Relaxed structures: Fm-3m Pt(100) on Pm-3m MgAu(110)

6 cells of Pt(100) on 3 of MgAu(110), with [011] along [1-11]; the film is strained by +1.2% and −4.5% in the plane and +2.3% along its normal. The learned potential PET-MAD placed the film on the substrate, for up to three pairs of terminations. DFT then relaxed up to 6 Å on each side of the interface, with the rest of the substrate held and the rest of the film rigid, and the same atoms of each slab alone.

The interface (Au15Mg15Pt36), relaxed in r2SCAN+rVV10:
66
Lattice="3.2533 4.6009 0 -6.5066 4.6009 0 0 0 34.56" pbc="T T F"
Mg -0.001 0 6.638
Mg -3.254 4.601 6.638
Mg -0.001 4.601 6.638
Au -1.626 2.298 6.802
Au -4.88 6.899 6.802
Au -1.626 6.899 6.802
Mg -0.002 2.301 8.998
Au -4.883 4.6 8.994
Au -1.63 4.6 8.994
Au 1.623 4.6 8.994
Mg -3.255 6.902 8.998
Mg -0.002 6.902 8.998
Mg 0 0 11.29
Au -1.627 2.3 11.29
Au 1.627 2.3 11.29
Mg -3.253 4.601 11.29
Mg 0 4.601 11.29
Au -1.627 6.901 11.29
Mg -0.001 2.305 13.514
Mg -3.183 2.438 13.606
Au 1.626 4.605 13.573
Mg -3.325 6.774 13.606
Au -5.042 4.516 13.708
Au -1.466 4.696 13.706
Au -1.343 2.738 15.796
Au -5.166 6.478 15.797
Au -1.627 6.909 15.82
Mg -3.254 4.609 16.031
Mg 0.292 5.086 16
Mg -3.547 8.731 16.001
Pt -0.831 1.145 17.977
Pt -3.048 2.617 17.989
Pt 0.828 3.471 17.978
Pt -5.093 4.313 17.985
Pt -1.416 4.906 17.984
Pt -3.461 6.601 17.989
Pt 1.097 1.559 20.019
Pt -1.1 3.059 20.019
Pt 2.725 3.87 20.033
Pt 0.525 5.349 20.033
Pt -1.628 6.91 20.021
Pt -3.255 4.61 20.06
Pt -0.814 1.165 22.049
Pt -2.99 2.682 22.048
Pt 0.81 3.455 22.048
Pt -3.52 6.538 22.048
Pt -5.151 4.232 22.058
Pt -1.359 4.989 22.058
Pt 1.082 1.544 24.054
Pt -1.087 3.077 24.054
Pt 2.709 3.844 24.054
Pt -3.256 4.611 24.054
Pt 0.54 5.378 24.054
Pt -1.629 6.911 24.054
Pt -0.815 1.16 26.057
Pt -2.984 2.694 26.057
Pt 0.812 3.461 26.057
Pt -5.153 4.227 26.057
Pt -1.357 4.994 26.057
Pt -3.526 6.528 26.057
Pt 1.083 1.544 28.015
Pt -1.085 3.077 28.015
Pt 2.71 3.844 28.015
Pt -3.254 4.611 28.015
Pt 0.541 5.378 28.015
Pt -1.628 6.911 28.015

The strained slab of Fm-3m Pt(100) alone (Pt36), relaxed in r2SCAN+rVV10:
36
Lattice="3.2533 4.6009 0 -6.5066 4.6009 0 0 0 23.04" pbc="T T F"
Pt -0.82 1.163 6.543
Pt -2.986 2.701 6.543
Pt 0.806 3.463 6.543
Pt -5.156 4.233 6.543
Pt -1.359 5.001 6.543
Pt -3.529 6.534 6.543
Pt 1.079 1.548 8.511
Pt -1.09 3.082 8.511
Pt 2.705 3.848 8.511
Pt -3.257 4.617 8.511
Pt 0.537 5.382 8.51
Pt -1.631 6.917 8.511
Pt -0.82 1.163 10.509
Pt -2.987 2.698 10.509
Pt 0.807 3.463 10.509
Pt -5.156 4.231 10.509
Pt -1.361 4.999 10.509
Pt -3.53 6.532 10.509
Pt 1.079 1.547 12.518
Pt -1.09 3.08 12.518
Pt 2.705 3.847 12.518
Pt -3.259 4.614 12.518
Pt 0.536 5.381 12.518
Pt -1.632 6.915 12.518
Pt -0.818 1.163 14.521
Pt -2.987 2.697 14.521
Pt 0.808 3.464 14.521
Pt -5.156 4.231 14.521
Pt -1.361 4.997 14.521
Pt -3.529 6.531 14.521
Pt 1.08 1.547 16.479
Pt -1.089 3.08 16.479
Pt 2.706 3.847 16.479
Pt -3.258 4.614 16.479
Pt 0.538 5.381 16.479
Pt -1.631 6.915 16.479
